Relaxed structures from a DFT study of a regular Al-Sn bond near the interface of amorphous Al2O3 on SnO(001)

They can include metastable forms and reference structures, such as a clean host or a free molecule. Learned potentials proposed many of the starting structures, and made any amorphous part.

A reaction's end (Al50H2O123Sn48), relaxed in r2SCAN+rVV10:
223
Lattice="10.7281 0 0 0 10.7281 0 0 0 28.4067" pbc="T T T"
Sn 9.968 4.723 1.65
Sn 1.77 2.013 1.72
Sn 7.103 1.961 1.679
Sn 4.546 4.614 1.679
Sn 7.161 7.372 1.655
Sn 9.715 10.106 1.666
Sn 1.838 7.423 1.851
Sn 4.308 9.984 1.88
O 8.567 3.363 2.709
O 0.32 0.726 2.836
O 5.928 5.95 2.822
O 3.244 6.01 2.82
O 8.612 6.05 2.784
O 0.36 8.786 2.815
O 5.673 0.585 2.852
O 8.344 0.7 2.949
O 3.202 3.323 2.902
O 5.88 3.265 2.935
O 0.51 3.408 2.935
O 0.577 6.099 2.919
O 5.726 8.626 2.854
O 8.415 8.735 2.881
O 2.981 0.65 2.985
O 3.039 8.668 3.156
Sn 7.268 4.657 3.947
Sn 9.786 2.056 3.99
Sn 1.878 4.682 4.038
Sn 9.82 7.402 3.987
Sn 7.072 10.028 4.028
Sn 4.458 1.981 4.061
Sn 4.534 7.263 4.06
Sn 1.616 10.094 4.09
Sn 1.789 1.931 6.522
Sn 7.147 1.917 6.516
Sn 4.578 4.58 6.521
Sn 9.942 4.621 6.507
Sn 1.832 7.294 6.52
Sn 7.195 7.285 6.515
Sn 4.397 9.945 6.526
Sn 9.757 9.98 6.517
O 0.371 0.596 7.633
O 5.732 0.555 7.63
O 3.211 3.246 7.643
O 8.577 3.269 7.605
O 3.246 5.93 7.632
O 8.609 5.955 7.64
O 0.401 8.641 7.615
O 5.771 8.604 7.632
O 3.047 0.565 7.698
O 8.409 0.591 7.716
O 5.893 3.238 7.741
O 0.523 3.278 7.719
O 5.932 5.92 7.689
O 0.571 5.96 7.702
O 8.455 8.632 7.726
O 3.093 8.608 7.754
Sn 4.473 1.895 8.82
Sn 9.833 1.928 8.8
Sn 1.898 4.602 8.811
Sn 7.268 4.593 8.807
Sn 4.518 7.257 8.814
Sn 9.878 7.29 8.809
Sn 1.715 9.963 8.812
Sn 7.08 9.958 8.816
Sn 9.981 4.463 11.241
Sn 1.823 1.809 11.267
Sn 7.145 1.851 11.34
Sn 4.669 4.52 11.33
Sn 1.939 7.209 11.294
Sn 7.157 7.226 11.305
Sn 9.75 9.934 11.273
Sn 4.398 9.889 11.356
O 8.675 5.862 12.335
O 0.4 8.536 12.347
O 0.351 0.51 12.357
O 3.286 3.143 12.352
O 8.626 3.175 12.387
O 0.634 5.858 12.433
O 3.317 5.852 12.426
O 5.792 8.573 12.445
O 3.028 0.491 12.522
O 5.72 0.51 12.463
O 8.389 0.478 12.499
O 0.578 3.165 12.465
O 6.006 5.871 12.53
O 5.942 3.19 12.61
O 3.092 8.539 12.598
O 8.472 8.516 12.566
Sn 9.916 7.176 13.353
Sn 1.98 4.456 13.537
Sn 9.876 1.854 13.618
Sn 7.335 4.523 13.65
Sn 1.692 9.909 13.645
Sn 7.079 9.905 13.647
Sn 4.467 1.84 13.673
Sn 4.539 7.207 13.703
H 4.632 4.617 15.124
O 10.483 4.568 15.613
H 4.875 4.404 15.812
Al 10.405 6.529 15.877
O 1.513 6.26 16.056
O 3.085 8.806 16.411
Al 1.37 4.533 16.53
O 0.103 8.201 16.657
O 8.937 6.066 16.907
Al 1.882 7.721 16.947
O 2.597 3.502 17.061
Al 9.524 4.389 17.087
O 8.883 0.055 17.3
O 0.555 1.639 17.3
O 8.621 2.978 17.564
Al 9.867 9.3 17.628
Al 3.863 9.796 17.576
O 5.796 4.042 17.668
Al 2.18 2.013 17.817
O 3.382 0.712 17.89
Al 9.689 1.532 17.871
O 0.273 4.71 18.047
O 8.307 8.546 17.956
O 5.646 9.411 17.969
Al 7.328 10.219 18.171
Al 6.957 2.979 18.372
Al 8.353 6.854 18.373
O 4.361 6.683 18.483
O 1.72 7.107 18.646
O 6.696 1.238 18.689
O 6.751 6.643 18.908
Al 5.73 5.151 19.022
Al 5.523 7.909 18.968
O 3.052 9.318 19.097
O 10.701 9.439 19.202
Al 0.486 5.916 19.361
O 9.574 1.255 19.593
O 9.445 6.191 19.584
O 2.186 1.943 19.68
Al 3.222 6.16 19.687
Al 3.004 0.278 19.818
O 7.076 4.085 19.795
Al 1.572 8.578 19.926
O 7.669 10.122 19.959
O 1.879 5.014 20.184
O 4.559 5.151 20.433
Al 9.525 10.087 20.443
Al 6.417 0.784 20.461
O 4.552 0.586 20.649
O 5.667 8.4 20.699
Al 2.082 3.31 20.807
O 0.53 7.282 20.774
O 2.979 7.36 21.028
Al 9.968 2.039 21.069
O 1.876 10.002 21.082
O 8.926 8.477 21.303
O 6.231 2.304 21.415
Al 9.398 6.69 21.36
Al 7.212 9.008 21.53
O 0.559 3.064 21.601
Al 7.231 3.894 21.569
O 10.043 0.412 21.825
O 3.548 3.171 21.8
O 8.832 3.159 21.827
O 7.845 5.812 21.891
Al 4.44 7.925 21.908
Al 4.61 1.796 21.964
Al 1.464 6.436 22.079
O 6.844 10.686 22.1
Al 4.324 4.846 22.227
O 10.56 5.595 22.351
O 4.967 6.497 22.735
Al 2.077 9.49 22.744
Al 10.091 3.912 22.931
O 2.608 5.291 22.896
O 6 4.326 23.009
O 3.838 9.219 22.961
Al 6.711 6.346 23.145
O 6.891 8.24 23.095
O 1.47 7.856 23.229
Al 10.484 0.581 23.539
Al 7.372 0.608 23.615
O 4.372 1.079 23.555
O 1.345 10.623 23.844
O 10.471 2.299 23.931
O 7.274 2.267 24.123
O 8.935 10.677 24.126
O 9.095 4.404 24.346
Al 4.65 9.976 24.356
O 3.98 3.674 24.643
Al 2.635 4.824 24.629
Al 5.847 3.352 24.675
O 6.398 10.396 24.822
O 7.13 6.624 24.85
Al 1.426 7.449 24.938
Al 6.917 8.437 24.903
Al 3.716 1.83 25.094
O 1.052 4.298 25.197
O 5.118 8.401 25.252
Al 8.37 2.981 25.428
O 2.869 6.437 25.407
O 10.651 6.721 25.465
Al 0.468 2.54 25.579
O 3.584 10.61 25.634
O 2.078 1.836 25.702
Al 10.068 5.026 25.706
Al 1.667 0.001 25.818
O 1.407 8.913 25.818
O 5.277 2.034 25.887
O 6.964 4.02 25.904
Al 9.079 10.595 25.916
O 10.675 0.589 25.982
O 8.454 8.857 26.031
Al 4.301 7.202 26.296
Al 6.303 0.74 26.425
O 8.006 1.183 26.419
Al 7.046 5.704 26.353
O 9.834 3.32 26.455
Al 9.575 7.547 26.681
O 8.752 5.969 26.867
O 5.524 6.215 26.993
O 3.408 8.236 27.431
Al 3.869 9.991 27.396
Al 1.585 8.681 27.609
O 5.514 10.496 27.586
O 2.116 10.402 27.697
O 10.664 8.141 27.897

A reaction's end (Al50H2O123Sn48), relaxed in r2SCAN+rVV10:
223
Lattice="10.7281 0 0 0 10.7281 0 0 0 28.4067" pbc="T T T"
Sn 9.922 4.674 1.638
Sn 7.131 7.272 1.648
Sn 9.688 10.065 1.647
Sn 7.074 1.86 1.675
Sn 1.741 1.99 1.701
Sn 4.508 4.538 1.668
Sn 1.816 7.396 1.828
Sn 4.298 9.914 1.876
O 8.527 3.28 2.676
O 0.297 0.711 2.812
O 5.892 5.843 2.821
O 3.208 5.966 2.788
O 8.574 5.966 2.815
O 5.705 8.518 2.832
O 8.398 8.656 2.834
O 0.342 8.771 2.796
O 5.658 0.478 2.88
O 2.961 0.61 2.943
O 5.835 3.16 2.909
O 3.162 3.284 2.913
O 0.468 3.394 2.922
O 0.541 6.086 2.888
O 8.323 0.619 2.968
O 3.02 8.627 3.15
Sn 7.228 4.554 3.94
Sn 9.757 2.01 3.976
Sn 1.838 4.658 4.021
Sn 4.502 7.186 4.045
Sn 9.797 7.357 3.968
Sn 7.058 9.926 4.023
Sn 4.421 1.91 4.053
Sn 1.593 10.067 4.065
Sn 7.099 1.765 6.489
Sn 1.759 1.916 6.486
Sn 4.525 4.484 6.502
Sn 9.888 4.581 6.477
Sn 7.153 7.134 6.492
Sn 1.779 7.28 6.503
Sn 4.363 9.854 6.5
Sn 9.721 9.92 6.488
O 8.527 3.153 7.502
O 3.014 0.529 7.637
O 0.34 0.596 7.576
O 3.191 5.892 7.576
O 5.727 8.442 7.562
O 8.422 8.508 7.643
O 0.359 8.641 7.624
O 5.698 0.392 7.653
O 8.372 0.467 7.732
O 5.84 3.078 7.684
O 3.162 3.209 7.657
O 0.479 3.287 7.675
O 5.882 5.761 7.7
O 8.558 5.836 7.688
O 0.509 5.971 7.684
O 3.053 8.575 7.755
Sn 9.794 1.877 8.738
Sn 4.426 1.796 8.806
Sn 7.218 4.426 8.78
Sn 1.843 4.582 8.79
Sn 4.468 7.166 8.772
Sn 9.828 7.242 8.796
Sn 7.044 9.803 8.797
Sn 1.68 9.958 8.79
Sn 9.782 4.21 11.171
Sn 6.886 7.026 11.221
Sn 9.717 10.079 11.212
Sn 7.072 1.6 11.343
Sn 1.783 1.88 11.272
Sn 4.684 4.313 11.335
Sn 2.043 7.173 11.258
Sn 4.329 9.796 11.381
O 8.639 2.799 12.136
O 0.319 0.644 12.335
O 3.31 5.806 12.337
O 8.294 8.298 12.283
O 0.233 8.74 12.339
O 5.766 2.831 12.412
O 3.181 3.139 12.41
O 5.645 8.3 12.393
O 2.996 0.483 12.462
O 0.513 3.309 12.468
O 8.737 5.548 12.51
O 0.751 6.09 12.548
O 5.688 0.196 12.59
O 8.368 0.242 12.632
O 5.933 5.632 12.593
O 2.992 8.516 12.649
Sn 9.837 7.168 12.907
Sn 1.94 4.489 13.534
Sn 9.759 1.839 13.62
Sn 1.628 9.961 13.631
Sn 4.458 1.735 13.665
Sn 4.457 7.058 13.727
Sn 7.042 9.605 13.661
Sn 7.306 4.912 14.08
H 7.395 6.708 14.521
H 9.79 7.362 14.669
O 10.491 4.7 15.611
Al 10.46 6.578 16.013
O 1.558 6.344 16.059
O 3.132 8.885 16.412
Al 1.428 4.6 16.486
O 0.149 8.257 16.706
O 8.96 6.117 16.963
Al 1.949 7.792 16.968
O 2.638 3.57 17.053
Al 9.561 4.441 17.107
O 8.919 0.109 17.319
O 0.587 1.724 17.308
O 8.666 3.034 17.591
Al 3.903 9.873 17.583
O 5.857 4.124 17.662
Al 9.898 9.356 17.66
Al 2.218 2.088 17.821
O 3.417 0.784 17.903
Al 9.727 1.587 17.889
O 0.327 4.801 18.023
O 8.343 8.602 17.996
O 5.681 9.478 17.988
Al 7.362 10.28 18.193
Al 6.99 3.044 18.378
Al 8.376 6.91 18.421
O 4.387 6.756 18.489
O 6.731 1.302 18.706
O 1.76 7.168 18.661
Al 5.763 5.209 19.028
O 6.775 6.708 18.953
Al 5.548 7.976 18.985
O 3.077 9.386 19.099
O 0.009 9.5 19.227
Al 0.523 5.977 19.373
O 9.617 1.307 19.61
O 9.481 6.232 19.611
O 2.216 2.011 19.686
Al 3.253 6.222 19.693
Al 3.033 0.346 19.825
O 7.102 4.139 19.814
Al 1.609 8.64 19.942
O 7.702 10.187 19.981
O 1.908 5.073 20.196
O 4.585 5.208 20.435
Al 6.446 0.847 20.477
Al 9.556 10.143 20.464
O 4.581 0.649 20.66
O 5.692 8.471 20.715
Al 2.112 3.371 20.821
O 0.562 7.341 20.785
O 3.01 7.422 21.036
Al 10.002 2.093 21.088
O 1.912 10.065 21.095
O 8.953 8.53 21.316
O 6.26 2.36 21.438
Al 9.431 6.743 21.382
Al 7.239 9.068 21.546
O 0.592 3.121 21.618
Al 7.262 3.948 21.586
O 10.071 0.467 21.846
O 3.579 3.229 21.813
O 8.864 3.215 21.841
O 7.877 5.866 21.91
Al 4.469 7.987 21.92
Al 4.638 1.853 21.981
O 6.866 0.014 22.118
Al 1.496 6.494 22.088
Al 4.355 4.904 22.23
O 10.594 5.653 22.37
O 4.997 6.555 22.739
Al 2.106 9.551 22.756
Al 10.121 3.968 22.946
O 2.639 5.347 22.902
O 6.026 4.385 23.024
O 3.865 9.276 22.976
O 6.92 8.295 23.109
Al 6.739 6.4 23.158
O 1.498 7.915 23.236
Al 10.507 0.633 23.559
Al 7.394 0.662 23.633
O 4.395 1.134 23.571
O 10.494 2.352 23.947
O 1.371 10.679 23.859
O 8.957 0.001 24.142
O 7.297 2.322 24.137
O 9.118 4.457 24.357
Al 4.674 10.031 24.372
Al 2.659 4.876 24.634
Al 5.87 3.406 24.69
O 4.002 3.725 24.659
O 6.421 10.45 24.84
O 7.152 6.678 24.865
Al 1.448 7.502 24.943
Al 6.94 8.491 24.916
Al 3.739 1.884 25.111
O 1.075 4.351 25.201
O 5.141 8.453 25.264
Al 8.395 3.034 25.439
O 2.889 6.489 25.41
O 10.673 6.774 25.471
Al 0.493 2.594 25.592
O 3.604 10.661 25.648
O 2.102 1.888 25.721
Al 10.091 5.079 25.715
Al 1.689 0.053 25.831
O 1.422 8.965 25.824
O 5.3 2.086 25.903
O 6.989 4.071 25.918
Al 9.101 10.648 25.932
O 10.697 0.641 25.994
O 8.475 8.91 26.044
Al 4.322 7.248 26.298
Al 6.325 0.792 26.445
O 8.029 1.236 26.435
Al 7.068 5.755 26.366
O 9.859 3.375 26.466
Al 9.595 7.598 26.685
O 8.777 6.021 26.874
O 5.54 6.258 26.998
O 3.422 8.278 27.43
Al 3.89 10.031 27.407
Al 1.605 8.724 27.612
O 5.532 10.542 27.599
O 2.136 10.445 27.71
O 10.682 8.191 27.904

A reaction's end (Al50H2O123Sn48), relaxed in r2SCAN+rVV10:
223
Lattice="10.7281 0 0 0 10.7281 0 0 0 28.4067" pbc="T T T"
Sn 9.931 4.717 1.647
Sn 1.739 2.007 1.715
Sn 7.071 1.956 1.678
Sn 4.51 4.607 1.678
Sn 7.131 7.367 1.654
Sn 9.69 10.1 1.66
Sn 1.815 7.416 1.846
Sn 4.288 9.978 1.881
O 8.529 3.358 2.712
O 0.292 0.72 2.834
O 5.894 5.944 2.816
O 3.211 6 2.825
O 8.578 6.045 2.788
O 0.338 8.779 2.808
O 5.648 0.58 2.857
O 8.318 0.695 2.943
O 3.164 3.316 2.901
O 5.842 3.26 2.931
O 0.472 3.403 2.929
O 0.545 6.094 2.909
O 5.704 8.619 2.86
O 8.393 8.732 2.877
O 2.955 0.642 2.977
O 3.017 8.662 3.153
Sn 7.231 4.652 3.945
Sn 9.755 2.05 3.987
Sn 1.841 4.675 4.035
Sn 9.793 7.398 3.982
Sn 7.049 10.023 4.028
Sn 4.424 1.975 4.059
Sn 4.505 7.255 4.06
Sn 1.589 10.087 4.084
Sn 1.75 1.923 6.514
Sn 7.11 1.91 6.51
Sn 4.532 4.569 6.514
Sn 9.894 4.619 6.499
Sn 1.78 7.288 6.512
Sn 7.146 7.279 6.509
Sn 4.357 9.934 6.518
Sn 9.716 9.979 6.513
O 5.696 0.544 7.618
O 0.335 0.594 7.628
O 3.169 3.236 7.642
O 8.536 3.266 7.602
O 3.193 5.919 7.618
O 8.556 5.951 7.633
O 0.353 8.638 7.613
O 5.722 8.591 7.633
O 3.011 0.554 7.689
O 8.373 0.588 7.717
O 5.852 3.227 7.731
O 0.481 3.276 7.705
O 5.88 5.911 7.681
O 0.517 5.958 7.697
O 3.045 8.599 7.743
O 8.407 8.629 7.717
Sn 4.435 1.882 8.81
Sn 9.795 1.926 8.795
Sn 1.849 4.596 8.799
Sn 7.22 4.587 8.8
Sn 4.464 7.246 8.805
Sn 9.826 7.287 8.804
Sn 1.673 9.957 8.805
Sn 7.037 9.951 8.812
Sn 9.917 4.465 11.247
Sn 1.772 1.794 11.254
Sn 7.111 1.83 11.338
Sn 4.614 4.496 11.27
Sn 1.841 7.207 11.251
Sn 7.088 7.225 11.318
Sn 9.687 9.932 11.289
Sn 4.347 9.871 11.356
O 3.243 3.125 12.313
O 3.231 5.83 12.318
O 0.318 8.538 12.349
O 0.307 0.509 12.36
O 8.578 3.174 12.402
O 0.561 5.863 12.427
O 8.598 5.86 12.357
O 2.987 0.476 12.518
O 5.677 0.495 12.459
O 8.346 0.475 12.531
O 0.537 3.167 12.451
O 5.923 5.845 12.497
O 5.709 8.547 12.484
O 5.893 3.172 12.568
O 3.005 8.515 12.562
O 8.396 8.512 12.588
Sn 9.85 7.173 13.369
Sn 1.944 4.458 13.498
Sn 4.421 1.843 13.649
Sn 9.839 1.857 13.627
Sn 7.253 4.51 13.636
Sn 1.64 9.896 13.636
Sn 4.417 7.151 13.662
Sn 7.012 9.899 13.666
O 10.508 4.57 15.616
Al 10.428 6.533 15.883
O 1.537 6.265 16.048
H 6.667 7.504 16.027
H 6.427 6.799 16.08
O 3.121 8.808 16.408
Al 1.401 4.538 16.524
O 0.134 8.207 16.655
O 8.981 6.064 16.929
Al 1.914 7.726 16.942
O 2.628 3.492 17.018
Al 9.564 4.389 17.102
O 8.914 0.056 17.302
O 0.592 1.627 17.299
O 8.663 2.977 17.573
Al 9.9 9.302 17.632
Al 3.898 9.797 17.576
O 5.857 4.07 17.661
Al 2.218 2.014 17.802
O 3.422 0.715 17.884
Al 9.727 1.53 17.875
O 8.342 8.548 17.966
O 5.682 9.418 17.976
O 0.32 4.707 18.05
Al 7.361 10.228 18.179
Al 6.993 2.989 18.371
Al 8.388 6.855 18.39
O 4.402 6.697 18.486
O 1.755 7.11 18.642
O 6.731 1.246 18.695
O 6.793 6.651 18.948
Al 5.773 5.155 19.027
Al 5.564 7.917 18.979
O 3.08 9.326 19.095
O 0.007 9.44 19.205
Al 0.525 5.918 19.363
O 9.613 1.252 19.597
O 9.484 6.185 19.593
O 2.225 1.953 19.668
Al 3.261 6.168 19.687
Al 3.037 0.286 19.814
O 7.111 4.082 19.806
Al 1.606 8.584 19.926
O 7.703 10.128 19.966
O 1.918 5.02 20.186
O 4.594 5.155 20.432
Al 9.56 10.089 20.447
Al 6.448 0.791 20.467
O 4.583 0.593 20.65
O 5.698 8.414 20.707
Al 2.116 3.314 20.803
O 0.566 7.286 20.774
O 3.014 7.366 21.028
Al 10.002 2.039 21.073
O 1.909 10.008 21.083
O 8.959 8.478 21.305
O 6.262 2.306 21.427
Al 9.433 6.69 21.366
Al 7.245 9.013 21.536
O 0.594 3.067 21.597
Al 7.265 3.893 21.578
O 10.075 0.413 21.83
O 3.579 3.176 21.802
O 8.866 3.158 21.833
O 7.881 5.812 21.9
Al 4.472 7.933 21.912
Al 4.639 1.8 21.969
Al 1.5 6.44 22.078
O 6.874 10.689 22.105
Al 4.357 4.851 22.225
O 10.597 5.597 22.355
O 5 6.502 22.733
Al 2.107 9.496 22.744
Al 10.124 3.914 22.934
O 2.643 5.296 22.898
O 6.03 4.331 23.015
O 3.867 9.224 22.965
Al 6.743 6.348 23.148
O 6.925 8.243 23.1
O 1.502 7.86 23.229
Al 10.513 0.584 23.544
Al 7.399 0.613 23.62
O 4.4 1.083 23.559
O 1.375 10.626 23.847
O 10.507 2.303 23.932
O 7.302 2.272 24.129
O 8.962 10.683 24.13
O 9.124 4.406 24.348
Al 4.677 9.98 24.361
O 4.008 3.677 24.65
Al 2.665 4.828 24.631
Al 5.875 3.356 24.68
O 6.425 10.4 24.828
O 7.155 6.627 24.855
Al 1.454 7.452 24.938
Al 6.944 8.44 24.906
Al 3.744 1.834 25.099
O 1.081 4.303 25.199
O 5.145 8.405 25.257
Al 8.398 2.986 25.433
O 2.896 6.441 25.41
O 10.678 6.726 25.466
Al 0.498 2.546 25.581
O 3.611 10.613 25.639
O 2.107 1.839 25.706
Al 10.096 5.03 25.706
Al 1.694 0.005 25.818
O 1.433 8.916 25.818
O 5.305 2.036 25.893
O 6.992 4.023 25.909
Al 9.106 10.599 25.92
O 10.702 0.593 25.982
O 8.479 8.861 26.032
Al 4.327 7.205 26.3
Al 6.329 0.741 26.433
O 8.033 1.186 26.427
Al 7.072 5.708 26.358
O 9.863 3.324 26.457
Al 9.6 7.552 26.678
O 8.78 5.974 26.869
O 5.55 6.218 26.998
O 3.43 8.238 27.435
Al 3.893 9.993 27.399
Al 1.608 8.685 27.608
O 5.538 10.498 27.593
O 2.139 10.406 27.697
O 10.684 8.152 27.896

A reaction's end (Al50H2O123Sn48), relaxed in r2SCAN+rVV10:
223
Lattice="10.7281 0 0 0 10.7281 0 0 0 28.4067" pbc="T T T"
Sn 7.048 2.06 1.633
Sn 4.461 4.642 1.637
Sn 9.9 4.787 1.616
Sn 7.131 7.476 1.61
Sn 9.721 10.165 1.629
Sn 1.718 2.006 1.691
Sn 1.815 7.411 1.84
Sn 4.302 10.004 1.866
O 8.481 3.476 2.7
O 5.86 6.027 2.707
O 8.548 6.162 2.742
O 5.653 0.659 2.795
O 3.181 5.984 2.841
O 0.367 8.804 2.771
O 8.421 8.849 2.847
O 0.295 0.74 2.865
O 8.323 0.81 2.863
O 3.115 3.303 2.868
O 5.796 3.345 2.905
O 0.428 3.423 2.865
O 0.516 6.113 2.9
O 5.737 8.699 2.877
O 2.958 0.631 2.951
O 3.045 8.647 3.124
Sn 7.185 4.762 3.896
Sn 4.411 2.01 4.022
Sn 9.73 2.12 3.956
Sn 1.8 4.67 4.012
Sn 4.516 7.281 4.032
Sn 9.785 7.468 3.952
Sn 7.073 10.133 3.987
Sn 1.604 10.092 4.068
Sn 1.734 1.904 6.461
Sn 7.093 2.065 6.456
Sn 4.477 4.596 6.456
Sn 9.839 4.718 6.463
Sn 1.774 7.268 6.473
Sn 7.16 7.433 6.461
Sn 4.403 9.965 6.462
Sn 9.76 10.063 6.471
O 5.727 0.656 7.516
O 5.838 6.023 7.516
O 0.396 8.651 7.548
O 3.039 0.509 7.616
O 8.409 0.758 7.599
O 3.11 3.195 7.586
O 0.421 3.291 7.584
O 8.473 3.442 7.618
O 3.154 5.873 7.623
O 8.522 6.122 7.591
O 0.368 0.606 7.654
O 5.793 3.346 7.719
O 0.477 5.973 7.687
O 3.099 8.552 7.654
O 5.772 8.707 7.665
O 8.454 8.797 7.701
Sn 9.787 2.017 8.739
Sn 4.474 7.268 8.733
Sn 4.417 1.907 8.758
Sn 1.797 4.565 8.757
Sn 7.149 4.743 8.75
Sn 9.832 7.385 8.773
Sn 1.725 9.939 8.766
Sn 7.078 10.122 8.761
Sn 6.881 7.344 11.146
Sn 9.883 4.463 11.188
Sn 2.029 7.137 11.211
Sn 9.657 10.266 11.248
Sn 1.802 1.678 11.269
Sn 7.029 2.059 11.287
Sn 4.505 4.431 11.292
Sn 4.521 9.914 11.355
O 5.625 0.769 12.195
O 8.504 0.954 12.245
O 8.397 6.223 12.192
O 0.621 8.473 12.194
O 0.481 3.129 12.314
O 5.762 5.974 12.279
O 3.181 2.981 12.376
O 3.115 5.669 12.43
O 0.403 5.795 12.43
O 3.04 0.307 12.488
O 0.391 0.473 12.478
O 8.545 3.561 12.53
O 3.226 8.367 12.496
O 5.882 8.648 12.609
O 5.837 3.355 12.671
O 8.774 9.007 12.756
Sn 9.877 7.332 12.896
Sn 1.856 4.313 13.514
Sn 4.511 1.783 13.647
Sn 9.758 1.978 13.604
Sn 7.173 4.785 13.635
Sn 1.718 9.798 13.597
Sn 4.488 7.126 13.688
Sn 7.179 9.454 14.124
H 9.79 7.16 14.649
H 7.412 7.707 14.653
O 10.477 4.575 15.655
Al 10.446 6.458 16.02
O 1.55 6.22 16.063
O 3.138 8.763 16.438
Al 1.4 4.484 16.53
O 0.141 8.141 16.711
O 8.951 6.017 16.983
Al 1.941 7.674 16.97
O 2.633 3.463 17.055
Al 9.543 4.344 17.146
O 8.927 0.006 17.335
O 0.585 1.629 17.325
O 8.651 2.929 17.604
Al 3.903 9.764 17.601
O 5.829 4.006 17.697
Al 9.902 9.249 17.673
Al 2.219 1.984 17.834
O 3.413 0.677 17.913
Al 9.724 1.488 17.902
O 8.342 8.505 18.007
O 5.684 9.376 17.999
O 0.315 4.694 18.063
Al 7.364 10.184 18.206
Al 6.979 2.942 18.401
Al 8.373 6.815 18.438
O 4.389 6.655 18.507
O 6.73 1.199 18.722
O 1.758 7.069 18.671
Al 5.76 5.112 19.045
O 6.774 6.61 18.97
Al 5.548 7.878 19.002
O 3.09 9.286 19.123
O 0.014 9.402 19.238
Al 0.523 5.885 19.397
O 9.617 1.212 19.625
O 9.482 6.146 19.63
O 2.224 1.916 19.698
Al 3.256 6.126 19.714
Al 3.038 0.249 19.84
O 7.112 4.049 19.827
Al 1.614 8.544 19.955
O 7.707 10.09 19.995
O 1.913 4.979 20.211
Al 6.449 0.751 20.493
O 4.589 5.117 20.459
Al 9.564 10.054 20.478
O 4.584 0.557 20.675
O 5.696 8.378 20.73
Al 2.116 3.277 20.833
O 0.568 7.249 20.802
Al 10.003 2.003 21.101
O 3.013 7.329 21.053
O 1.913 9.973 21.108
O 8.961 8.442 21.335
O 6.263 2.27 21.448
Al 9.433 6.655 21.4
O 0.593 3.033 21.625
Al 7.265 3.86 21.599
Al 7.245 8.978 21.559
O 3.579 3.14 21.83
O 10.079 0.379 21.86
O 8.866 3.124 21.857
O 7.88 5.778 21.926
Al 4.473 7.898 21.937
Al 4.641 1.766 21.992
Al 1.5 6.407 22.109
O 6.873 10.654 22.131
Al 4.356 4.815 22.252
O 10.597 5.564 22.386
O 4.999 6.467 22.759
Al 2.11 9.464 22.77
O 2.642 5.261 22.924
Al 10.124 3.881 22.96
O 6.03 4.296 23.037
O 3.869 9.19 22.989
O 6.923 8.209 23.122
Al 6.741 6.314 23.172
O 1.503 7.828 23.255
Al 7.402 0.581 23.642
Al 10.516 0.552 23.575
O 4.403 1.05 23.582
O 1.381 10.596 23.871
O 10.507 2.273 23.958
O 7.305 2.239 24.152
O 8.964 10.65 24.154
O 9.126 4.374 24.375
Al 4.68 9.949 24.384
Al 5.877 3.324 24.702
O 4.01 3.646 24.672
Al 2.667 4.796 24.657
O 6.428 10.369 24.849
O 7.155 6.595 24.878
Al 6.945 8.409 24.928
Al 1.457 7.419 24.964
Al 3.747 1.802 25.122
O 1.083 4.272 25.226
O 5.147 8.373 25.278
O 2.9 6.409 25.435
Al 8.4 2.953 25.458
O 10.681 6.694 25.493
Al 0.5 2.515 25.607
O 2.109 1.809 25.729
Al 10.098 4.999 25.732
O 3.615 10.584 25.661
O 1.437 8.885 25.839
Al 1.698 10.702 25.841
O 5.307 2.006 25.914
O 6.993 3.992 25.932
Al 9.108 10.566 25.944
O 10.705 0.561 25.998
O 8.478 8.83 26.051
Al 4.331 7.176 26.324
Al 6.334 0.712 26.45
O 8.038 1.157 26.448
Al 7.073 5.676 26.379
O 9.865 3.293 26.484
Al 9.598 7.523 26.7
O 8.778 5.945 26.891
O 5.554 6.189 27.026
Al 3.898 9.964 27.423
O 3.435 8.211 27.455
Al 1.608 8.656 27.63
O 5.549 10.464 27.608
O 2.139 10.377 27.716
O 10.676 8.136 27.914
